Relaxed surfaces of ZnCa4O5 (C2/m)

Miller indices refer to the conventional cell with roughly a = 11.1 Å, b = 3.3 Å, c = 8.2 Å, beta = 119.5°. A slab's termination, or an adsorbate's site, needn't be the most stable one. Unless it was free, the lattice is the bulk crystal's, which may come from another functional.

A (101) slab (20 Ca, 25 O and 5 Zn atoms), relaxed in r2SCAN:
50
Lattice="3.3194 0 0 0 16.5079 0 0 0 24.5494" pbc="T T F"
Ca 0.068 13.183 7.442
Ca 3.287 0.04 7.533
Ca 3.151 3.399 7.506
Ca 0.136 9.812 7.497
O 1.773 11.457 7.479
O 1.687 14.856 7.487
O 1.565 1.708 7.603
O 1.399 5.035 7.598
O 1.916 8.032 7.605
Zn 0.271 6.67 7.786
Zn 1.402 1.682 9.709
O 0.089 0.066 9.83
O 3.301 3.199 9.83
O 0.077 13.219 9.785
Ca 1.69 4.935 9.881
O 0.083 6.595 9.929
Ca 1.778 8.235 9.918
O 0.112 9.889 9.866
Ca 1.752 11.598 9.883
Ca 1.722 14.845 9.859
O 1.655 1.589 12.219
Ca 0.002 3.24 12.178
O 1.692 4.959 12.246
O 1.771 11.697 12.238
O 1.663 14.692 12.214
Ca 0.003 16.499 12.163
Ca 0.066 6.639 12.328
O 1.746 8.305 12.335
Ca 0.096 9.932 12.285
Zn 0.059 13.213 12.288
O 0.014 3.32 14.543
Ca 1.674 1.67 14.607
Ca 1.68 4.948 14.605
O 0.008 6.703 14.646
Zn 1.844 8.268 14.646
O 0.05 9.817 14.607
Ca 1.716 11.547 14.574
O 0.048 13.172 14.578
Ca 1.695 14.823 14.563
O 0.026 16.492 14.626
O 1.728 8.26 16.837
Ca 0.063 6.65 16.933
Ca 0.07 9.882 16.9
O 1.718 11.544 16.928
O 1.72 5.07 17.035
Ca 0.049 13.187 16.983
O 1.703 14.837 16.964
Ca 0.037 16.481 17
O 1.698 1.55 17.057
Zn 1.726 3.311 17.146

A (31-2) slab (20 Ca, 25 O and 5 Zn atoms), relaxed in r2SCAN:
50
Lattice="7.4075 0 0 -0.0313 7.4512 0 0 0 24.5592" pbc="T T F"
Ca 1.477 2.848 7.528
O 2.306 0.75 7.62
Ca 4.499 1.46 7.582
O 6.735 2.025 7.605
O 3.691 3.754 7.563
Ca 5.9 4.556 7.62
O 0.637 5.406 7.643
Ca 2.862 6.006 7.58
O 5.194 6.715 7.859
Zn 7.199 7.38 7.925
Ca 2.226 0.722 9.93
O 4.441 1.442 9.925
Ca 6.65 2.18 9.928
O 1.464 2.986 9.891
Ca 3.688 3.768 9.923
O 5.922 4.437 9.916
Ca 0.699 5.226 9.956
O 2.98 5.981 10.004
Zn 5.003 6.745 9.971
O 7.324 7.412 9.961
O 5.026 6.662 12.155
O 2.203 0.69 12.286
Ca 4.401 1.445 12.261
O 6.633 2.228 12.28
Ca 1.458 3.011 12.298
O 3.656 3.766 12.274
Ca 5.865 4.49 12.255
Zn 2.914 5.954 12.28
Ca 7.371 7.417 12.304
O 0.801 5.246 12.404
O 7.345 0.019 14.643
Ca 2.171 0.689 14.636
Ca 6.616 2.276 14.631
O 1.418 3.014 14.635
Ca 3.633 3.735 14.629
O 5.912 4.496 14.598
Zn 0.824 5.162 14.588
O 2.847 5.926 14.555
Ca 5.129 6.681 14.603
O 4.395 1.47 14.669
Zn 6.037 4.527 16.634
O 0.634 5.192 16.7
O 3.553 3.706 16.939
O 5.191 6.501 16.917
Ca 7.335 7.351 16.939
O 2.168 0.702 16.996
Ca 4.382 1.609 17.031
O 6.532 2.431 16.954
Ca 1.36 2.996 16.977
Ca 2.965 5.901 16.979

A (201) slab (32 Ca, 40 O and 8 Zn atoms), relaxed in r2SCAN:
80
Lattice="6.6388 0 0 1.6597 11.7942 0 0 0 28.2208" pbc="T T F"
O 3.198 10.034 7.891
O 6.762 10.037 7.893
Zn 1.662 11.115 7.906
Ca 4.98 8.621 8.127
Ca 1.66 8.367 8.234
O 3.351 6.921 8.623
O 6.607 6.923 8.631
Ca 1.656 5.319 8.89
Ca 4.983 5.36 8.871
O 3.313 3.712 9.17
O 6.646 3.702 9.189
Ca 1.691 2.102 9.446
Ca 4.947 2.11 9.428
O 6.64 0.445 9.539
O 3.315 0.526 9.93
Ca 3.389 10.63 10.122
Ca 6.569 10.635 10.12
O 1.664 8.88 10.493
O 4.979 8.923 10.454
Zn 3.33 7.382 10.715
Zn 6.622 7.402 10.739
O 1.67 5.872 11.115
O 4.973 5.905 11.123
Ca 3.332 4.185 11.493
Ca 6.63 4.191 11.493
O 4.999 2.573 11.733
O 1.645 2.588 11.81
Ca 3.33 0.996 12.173
Ca 6.63 0.991 12.179
O 3.302 11.123 12.446
O 6.656 11.118 12.452
Ca 1.661 9.441 12.732
Ca 4.978 9.442 12.748
O 3.324 7.846 13.126
O 6.634 7.84 13.084
Ca 1.662 6.271 13.405
Ca 4.979 6.266 13.421
O 3.321 4.491 13.787
O 6.644 4.504 13.814
Zn 1.662 3.027 14.038
Zn 4.977 3.04 14.183
O 3.317 1.575 14.434
O 6.633 1.562 14.407
Ca 3.32 11.594 14.8
Ca 6.637 11.59 14.816
O 1.665 10.02 15.137
O 4.974 10.014 15.095
Ca 3.32 8.419 15.472
Ca 6.638 8.42 15.489
O 1.642 6.742 15.769
O 4.997 6.738 15.774
Ca 3.308 5.07 16.048
Ca 6.648 5.076 16.042
O 4.994 3.479 16.411
O 1.64 3.494 16.488
Ca 3.307 1.882 16.728
Ca 6.647 1.875 16.727
O 1.666 0.162 17.098
O 4.969 0.194 17.106
Zn 1.676 10.459 17.482
Zn 4.969 10.478 17.506
O 6.635 8.981 17.728
O 3.319 8.938 17.767
Ca 1.73 7.226 18.101
Ca 4.91 7.23 18.098
O 3.324 5.54 18.291
O 6.637 5.621 18.682
Ca 1.691 3.957 18.792
Ca 4.947 3.965 18.775
O 6.631 2.365 19.032
O 3.326 2.354 19.05
Ca 1.656 0.707 19.35
Ca 4.983 0.748 19.331
O 1.691 10.937 19.59
O 4.947 10.94 19.598
Ca 6.639 9.493 19.987
Ca 3.318 9.24 20.094
Zn 6.636 6.746 20.315
O 1.537 7.824 20.328
O 5.1 7.827 20.329
